Orthorhombic Ba3VN3 from first principles

This crystal was built from Sr3MnN3 (Cmcm; itself a constructed crystal) by replacing Mn by V, then replacing Sr by Ba.

Method
The geometry is from r2SCAN (VASP, 520 eV cutoff) under symmetry constraints. Single-point runs followed with G0W0@HSE06 (VASP). Values from PBEsol (Quantum ESPRESSO) and the machine-learned potential PET-OMat-S follow a separate relaxation.

Computing times, on virtual CPUs of a shared Intel Xeon server
Method | k-points | One run
r2SCAN (VASP) | 5×5×6 | not given
PBEsol (Quantum ESPRESSO) | 5×5×6 | 3.4 min on 8 CPUs
HSE06 (VASP) | 3×3×4 | not given
G0W0@HSE06 (VASP) | 2×2×2 | not given
evGW0@r2SCAN (VASP) | 2×2×2 | not given
PET-OMat-S | n/a | under 1 s on 1 CPU
One run is the wall time to compute the 14-atom cell from scratch, at fixed geometry with those k-points, plus any analysis of its bands, orbitals and charges, which differs between methods.

The G0W0@HSE06 gap is rough, as its basis and k-mesh aren't fully converged.

Structure
data_Ba3VN3
_symmetry_space_group_name_H-M 'Cmcm'
_symmetry_Int_Tables_number 63
_cell_length_a 9.207
_cell_length_b 11.377
_cell_length_c 5.788
_cell_angle_alpha 90
_cell_angle_beta 90
_cell_angle_gamma 90
loop_
_atom_site_label
_atom_site_fract_x
_atom_site_fract_y
_atom_site_fract_z
N1 0 0.134 0.25
N2 0.1759 0.3647 0.25
V1 0 0.2946 0.25
Ba1 0 0.1105 0.75
Ba2 0.2988 0.1159 0.25

Ba has 5 N at 2.76 to 3.05 Å; V has 3 N at 1.81 to 1.83 Å.

Properties
Method | Band gap (eV) | Formation energy (eV/atom) | Volume per atom (Å³)
r2SCAN | 0.28 | −1.013 | 21.65
G0W0@HSE06 | 0.79 | n/a | n/a
PBEsol | 0.04 | −0.882 | 21.06
PET-OMat-S | n/a | −0.800 | 22.21

The self-consistent evGW0@r2SCAN in the program VASP gives a band gap of 0.28 eV.

Stability
At 0 K, PET-OMat-S finds a vibration that is very soft or unstable.